Relaxed structures from a DFT study of atomic F adsorbed on Mo(110) precovered with 10.7 C per nm²

They can include metastable forms and reference structures, such as a clean host or a free molecule. Learned potentials proposed many of the starting structures, and made any amorphous part.

A slab (C12Mo64), relaxed in rev-vdW-DF2 with the first 32 atoms held:
76
Lattice="10.9074 0 0 -3.6358 10.2836 0 0 0 22.5" pbc="T T F"
Mo 0 0 6
Mo 2.727 0 6
Mo 5.454 0 6
Mo 8.181 0 6
Mo -0.909 2.571 6
Mo 1.818 2.571 6
Mo 4.545 2.571 6
Mo 7.272 2.571 6
Mo -1.818 5.142 6
Mo 0.909 5.142 6
Mo 3.636 5.142 6
Mo 6.363 5.142 6
Mo -2.727 7.713 6
Mo 0 7.713 6
Mo 2.727 7.713 6
Mo 5.454 7.713 6
Mo 0.909 1.285 8.226
Mo 3.636 1.285 8.226
Mo 6.363 1.285 8.226
Mo 9.089 1.285 8.226
Mo 0 3.856 8.226
Mo 2.727 3.856 8.226
Mo 5.454 3.856 8.226
Mo 8.181 3.856 8.226
Mo -0.909 6.427 8.226
Mo 1.818 6.427 8.226
Mo 4.545 6.427 8.226
Mo 7.272 6.427 8.226
Mo -1.818 8.998 8.226
Mo 0.909 8.998 8.226
Mo 3.636 8.998 8.226
Mo 6.363 8.998 8.226
Mo 5.317 0.011 10.385
Mo 0.001 0.081 10.39
Mo -0.909 2.579 10.408
Mo 6.417 5.16 10.434
Mo 2.778 7.748 10.437
Mo 8.178 7.696 10.382
Mo 2.679 0.012 10.464
Mo 4.486 2.525 10.533
Mo 1.793 2.582 10.466
Mo 7.28 2.569 10.518
Mo 3.745 5.133 10.51
Mo -1.821 5.171 10.55
Mo 0.975 5.152 10.503
Mo 0.029 7.69 10.496
Mo 5.527 7.686 10.474
Mo 4.529 10.256 10.482
C 3.034 9.495 11.752
Mo -1.913 8.895 12.528
Mo 6.555 9.187 12.489
C 7.469 2.819 12.58
Mo 2.688 3.559 12.645
Mo -0.328 3.778 12.643
C 4.069 5.25 12.65
Mo 0.832 1.281 12.716
Mo 5.67 3.966 12.693
Mo 2.48 6.447 12.725
Mo 6.183 1.122 12.754
Mo 8.959 1.335 12.846
C 9.037 5.127 12.794
Mo 7.349 6.336 12.762
Mo -0.415 6.646 12.772
Mo 3.393 0.63 12.913
C 4.431 2.346 12.932
C 1.085 5.106 12.866
Mo 1.421 8.759 13.011
C 5.732 7.597 13.345
Mo 4.102 9.008 13.393
C -0.381 8.747 13.751
C -0.726 2.365 13.966
C 7.535 0.489 14.139
Mo 8.126 3.874 14.08
Mo 4.809 6.236 14.251
C 2.969 7.593 14.3
C 6.486 5.016 14.379

A slab (C12Mo64), relaxed in rev-vdW-DF2 with the first 32 atoms held:
76
Lattice="10.9074 0 0 -3.6358 10.2836 0 0 0 22.5" pbc="T T F"
Mo 0 0 6
Mo 2.727 0 6
Mo 5.454 0 6
Mo 8.181 0 6
Mo -0.909 2.571 6
Mo 1.818 2.571 6
Mo 4.545 2.571 6
Mo 7.272 2.571 6
Mo -1.818 5.142 6
Mo 0.909 5.142 6
Mo 3.636 5.142 6
Mo 6.363 5.142 6
Mo -2.727 7.713 6
Mo 0 7.713 6
Mo 2.727 7.713 6
Mo 5.454 7.713 6
Mo 0.909 1.285 8.226
Mo 3.636 1.285 8.226
Mo 6.363 1.285 8.226
Mo 9.089 1.285 8.226
Mo 0 3.856 8.226
Mo 2.727 3.856 8.226
Mo 5.454 3.856 8.226
Mo 8.181 3.856 8.226
Mo -0.909 6.427 8.226
Mo 1.818 6.427 8.226
Mo 4.545 6.427 8.226
Mo 7.272 6.427 8.226
Mo -1.818 8.998 8.226
Mo 0.909 8.998 8.226
Mo 3.636 8.998 8.226
Mo 6.363 8.998 8.226
Mo -3.585 10.248 10.337
Mo 5.368 0.074 10.389
Mo 1.79 2.53 10.41
Mo -1.769 5.144 10.378
Mo 0.034 7.718 10.412
Mo 5.497 7.749 10.403
Mo -0.938 10.252 10.415
Mo 9.963 2.544 10.538
Mo 4.499 2.572 10.455
Mo 7.208 2.598 10.517
Mo 0.917 5.134 10.53
Mo 3.64 5.125 10.546
Mo 6.402 5.176 10.46
Mo -2.711 7.67 10.529
Mo 8.144 0.01 10.612
Mo 2.782 7.736 10.613
C 9.745 0.852 11.851
C 2.938 9.475 11.896
Mo 3.49 1.149 12.623
C 6.652 5.442 12.632
Mo -0.712 6.456 12.621
Mo 4.995 6.557 12.642
Mo 0.935 8.923 12.644
Mo -1.845 8.96 12.57
Mo 6.487 9.165 12.627
C 7.263 2.631 12.661
Mo 2.284 3.61 12.658
Mo 5.317 3.67 12.702
Mo 8.326 4.294 12.673
C 0.74 4.949 12.695
Mo 0.755 1.325 12.782
C 3.686 5.017 12.893
Mo 2.186 6.44 12.902
Mo 6.247 1.004 13.029
Mo 8.944 1.654 13.509
Mo 7.613 6.816 13.722
Mo 3.772 8.813 13.657
C 4.659 2.129 13.822
C 5.722 7.895 13.995
Mo -0.378 4.042 14.114
C 2.043 8.024 14.144
C -1.741 5.592 14.25
C 7.646 0.372 14.364
C -0.238 2.069 14.396

A slab (C12FMo64), relaxed in rev-vdW-DF2 with the first 32 atoms held:
77
Lattice="10.9074 0 0 -3.6358 10.2836 0 0 0 22.5" pbc="T T F"
Mo 0 0 6
Mo 2.727 0 6
Mo 5.454 0 6
Mo 8.181 0 6
Mo -0.909 2.571 6
Mo 1.818 2.571 6
Mo 4.545 2.571 6
Mo 7.272 2.571 6
Mo -1.818 5.142 6
Mo 0.909 5.142 6
Mo 3.636 5.142 6
Mo 6.363 5.142 6
Mo -2.727 7.713 6
Mo 0 7.713 6
Mo 2.727 7.713 6
Mo 5.454 7.713 6
Mo 0.909 1.285 8.226
Mo 3.636 1.285 8.226
Mo 6.363 1.285 8.226
Mo 9.089 1.285 8.226
Mo 0 3.856 8.226
Mo 2.727 3.856 8.226
Mo 5.454 3.856 8.226
Mo 8.181 3.856 8.226
Mo -0.909 6.427 8.226
Mo 1.818 6.427 8.226
Mo 4.545 6.427 8.226
Mo 7.272 6.427 8.226
Mo -1.818 8.998 8.226
Mo 0.909 8.998 8.226
Mo 3.636 8.998 8.226
Mo 6.363 8.998 8.226
Mo -3.586 10.225 10.336
Mo 5.41 0.073 10.423
Mo 4.534 2.601 10.384
Mo 9.087 5.133 10.436
Mo 8.205 7.629 10.39
Mo 0.027 7.717 10.427
Mo 5.504 7.73 10.443
Mo 8.142 0.009 10.495
Mo 1.822 2.553 10.47
Mo 9.974 2.56 10.462
Mo 0.874 5.108 10.539
Mo 6.366 5.147 10.472
Mo 2.732 7.738 10.53
Mo -0.906 10.282 10.498
Mo 7.236 2.634 10.596
Mo 3.638 5.149 10.597
C 9.745 0.948 11.764
C 2.948 9.29 11.919
C 6.839 7.687 12.185
Mo 3.849 1.496 12.609
Mo -0.82 6.482 12.638
Mo -2.273 8.675 12.638
Mo 0.885 1.067 12.658
Mo 5.301 3.807 12.656
C 0.585 5.002 12.688
Mo 4.897 6.71 12.711
Mo 0.771 9.027 12.69
C 7.257 2.709 12.808
Mo 2.072 3.599 12.834
Mo 8.155 4.465 12.827
Mo 2.075 6.422 12.797
Mo 5.882 9.45 12.765
Mo 6.506 0.902 12.851
C 3.584 5.03 12.88
C -0.967 10.214 12.875
C 6.425 5.447 13.237
Mo 9.182 1.924 13.45
Mo 3.416 8.754 13.845
C 0.354 2.488 13.942
C 8.166 0.204 14.08
C 1.604 7.879 14.104
Mo 7.473 6.901 14.191
Mo -0.408 4.3 14.263
C -1.872 5.737 14.337
F 7.002 7.591 15.882

A slab (C12FMo64), relaxed in rev-vdW-DF2 with the first 32 atoms held:
77
Lattice="10.9074 0 0 -3.6358 10.2836 0 0 0 22.5" pbc="T T F"
Mo 0 0 6
Mo 2.727 0 6
Mo 5.454 0 6
Mo 8.181 0 6
Mo -0.909 2.571 6
Mo 1.818 2.571 6
Mo 4.545 2.571 6
Mo 7.272 2.571 6
Mo -1.818 5.142 6
Mo 0.909 5.142 6
Mo 3.636 5.142 6
Mo 6.363 5.142 6
Mo -2.727 7.713 6
Mo 0 7.713 6
Mo 2.727 7.713 6
Mo 5.454 7.713 6
Mo 0.909 1.285 8.226
Mo 3.636 1.285 8.226
Mo 6.363 1.285 8.226
Mo 9.089 1.285 8.226
Mo 0 3.856 8.226
Mo 2.727 3.856 8.226
Mo 5.454 3.856 8.226
Mo 8.181 3.856 8.226
Mo -0.909 6.427 8.226
Mo 1.818 6.427 8.226
Mo 4.545 6.427 8.226
Mo 7.272 6.427 8.226
Mo -1.818 8.998 8.226
Mo 0.909 8.998 8.226
Mo 3.636 8.998 8.226
Mo 6.363 8.998 8.226
Mo -3.586 10.222 10.335
Mo 5.364 0.102 10.411
Mo 4.523 2.618 10.405
Mo 9.103 5.1 10.449
Mo 8.206 7.608 10.386
Mo 0.034 7.7 10.442
Mo 5.495 7.742 10.425
Mo 8.152 0.018 10.486
Mo 1.818 2.536 10.451
Mo 9.947 2.545 10.516
Mo 7.235 2.621 10.494
Mo 0.891 5.089 10.536
Mo 6.383 5.123 10.523
Mo -0.925 10.253 10.454
Mo 3.621 5.186 10.588
Mo 2.751 7.778 10.616
C 9.724 0.947 11.797
C 2.83 9.597 11.95
C 6.857 7.62 12.156
Mo 0.962 1.014 12.618
Mo 3.856 1.398 12.627
Mo -0.866 6.367 12.589
Mo 5.163 3.776 12.713
Mo 8.194 4.029 12.745
C 0.625 5 12.71
Mo 4.957 6.649 12.675
Mo -2.246 8.579 12.659
Mo 0.759 8.952 12.663
Mo 6.856 1.258 12.842
Mo 2.083 3.574 12.797
Mo 6.007 9.421 12.755
C 3.572 5.056 12.894
C 6.519 5.227 12.88
Mo 2.082 6.446 12.851
C -0.97 10.109 12.913
Mo 9.494 1.832 13.633
Mo 3.525 8.821 13.621
C 5.326 2.021 13.776
C 0.611 2.478 13.954
Mo 7.473 6.64 14.032
C 8.308 0.218 14.106
C 1.799 8.005 14.125
C 8.993 5.402 14.153
Mo -0.289 4.247 14.313
F 7.058 7.234 15.763

A slab (C12FMo64), relaxed in rev-vdW-DF2 with the first 32 atoms held:
77
Lattice="10.9074 0 0 -3.6358 10.2836 0 0 0 22.5" pbc="T T F"
Mo 0 0 6
Mo 2.727 0 6
Mo 5.454 0 6
Mo 8.181 0 6
Mo -0.909 2.571 6
Mo 1.818 2.571 6
Mo 4.545 2.571 6
Mo 7.272 2.571 6
Mo -1.818 5.142 6
Mo 0.909 5.142 6
Mo 3.636 5.142 6
Mo 6.363 5.142 6
Mo -2.727 7.713 6
Mo 0 7.713 6
Mo 2.727 7.713 6
Mo 5.454 7.713 6
Mo 0.909 1.285 8.226
Mo 3.636 1.285 8.226
Mo 6.363 1.285 8.226
Mo 9.089 1.285 8.226
Mo 0 3.856 8.226
Mo 2.727 3.856 8.226
Mo 5.454 3.856 8.226
Mo 8.181 3.856 8.226
Mo -0.909 6.427 8.226
Mo 1.818 6.427 8.226
Mo 4.545 6.427 8.226
Mo 7.272 6.427 8.226
Mo -1.818 8.998 8.226
Mo 0.909 8.998 8.226
Mo 3.636 8.998 8.226
Mo 6.363 8.998 8.226
Mo -3.58 10.211 10.343
Mo 5.39 0.077 10.418
Mo 1.797 2.541 10.441
Mo 4.495 2.589 10.43
Mo 6.355 5.139 10.416
Mo 9.085 5.135 10.414
Mo -2.688 7.619 10.412
Mo 0.02 7.715 10.436
Mo 9.993 2.582 10.487
Mo 0.892 5.128 10.487
Mo 3.665 5.186 10.537
Mo 5.532 7.73 10.47
Mo 2.743 7.76 10.512
Mo -0.945 10.274 10.535
Mo 4.514 10.278 10.522
Mo 7.24 2.619 10.607
C 9.832 0.903 11.772
C 2.916 9.297 11.917
C 6.873 7.671 12.217
Mo 5.321 3.903 12.631
C 0.621 4.917 12.582
Mo 3.844 1.498 12.663
Mo 2.252 3.667 12.727
Mo 8.079 4.497 12.745
Mo -0.775 6.405 12.681
Mo 2.052 6.438 12.733
Mo -2.26 8.627 12.707
Mo 0.716 9.024 12.687
Mo 6.365 0.897 12.839
Mo 0.89 1.131 12.757
C 7.104 2.754 12.801
Mo 4.921 6.779 12.753
Mo 5.937 9.455 12.846
C 3.637 5.159 12.856
C -1.009 10.213 12.871
Mo 8.907 1.887 13.235
C 6.424 5.518 13.39
Mo 3.354 8.757 13.846
C 8.097 0.168 14.046
Mo -0.394 3.869 13.988
C 1.228 2.574 14.063
C 1.536 7.825 14.062
C -1.733 5.484 14.293
Mo 7.66 6.811 14.28
F 7.352 7.407 16.039

A slab (C12Mo64), relaxed in rev-vdW-DF2 with the first 32 atoms held:
76
Lattice="10.9074 0 0 -3.6358 10.2836 0 0 0 22.5" pbc="T T F"
Mo 0 0 6
Mo 2.727 0 6
Mo 5.454 0 6
Mo 8.181 0 6
Mo -0.909 2.571 6
Mo 1.818 2.571 6
Mo 4.545 2.571 6
Mo 7.272 2.571 6
Mo -1.818 5.142 6
Mo 0.909 5.142 6
Mo 3.636 5.142 6
Mo 6.363 5.142 6
Mo -2.727 7.713 6
Mo 0 7.713 6
Mo 2.727 7.713 6
Mo 5.454 7.713 6
Mo 0.909 1.285 8.226
Mo 3.636 1.285 8.226
Mo 6.363 1.285 8.226
Mo 9.089 1.285 8.226
Mo 0 3.856 8.226
Mo 2.727 3.856 8.226
Mo 5.454 3.856 8.226
Mo 8.181 3.856 8.226
Mo -0.909 6.427 8.226
Mo 1.818 6.427 8.226
Mo 4.545 6.427 8.226
Mo 7.272 6.427 8.226
Mo -1.818 8.998 8.226
Mo 0.909 8.998 8.226
Mo 3.636 8.998 8.226
Mo 6.363 8.998 8.226
Mo -3.58 10.223 10.33
Mo 5.408 0.076 10.419
Mo 4.524 2.589 10.378
Mo 6.351 5.134 10.441
Mo 9.078 5.13 10.443
Mo 8.207 7.628 10.379
Mo 0.032 7.719 10.427
Mo 5.504 7.728 10.448
Mo 8.151 0.002 10.502
Mo 1.815 2.558 10.469
Mo 9.976 2.558 10.452
Mo 0.862 5.113 10.539
Mo 2.733 7.739 10.533
Mo -0.913 10.273 10.503
Mo 7.243 2.643 10.631
Mo 3.632 5.148 10.593
C 9.774 0.929 11.762
C 2.939 9.316 11.908
C 6.852 7.623 12.158
Mo 3.858 1.518 12.608
Mo -0.869 6.485 12.64
Mo -2.255 8.701 12.611
Mo 0.898 1.089 12.671
Mo 5.3 3.849 12.665
C 0.561 5.018 12.691
Mo 4.903 6.713 12.738
Mo 0.773 9.038 12.697
C 7.238 2.743 12.822
Mo 2.051 3.616 12.828
C 3.561 5.05 12.85
Mo 2.056 6.436 12.786
Mo 5.932 9.435 12.797
Mo 6.49 0.922 12.852
Mo 8.096 4.519 12.883
C -0.955 10.23 12.879
Mo 9.154 1.944 13.395
C 6.324 5.401 13.534
Mo 3.45 8.751 13.806
C 8.181 0.216 14.047
C 0.342 2.486 13.953
Mo 7.461 6.92 14.094
C 1.641 7.906 14.106
Mo -0.468 4.3 14.238
C -1.861 5.783 14.42
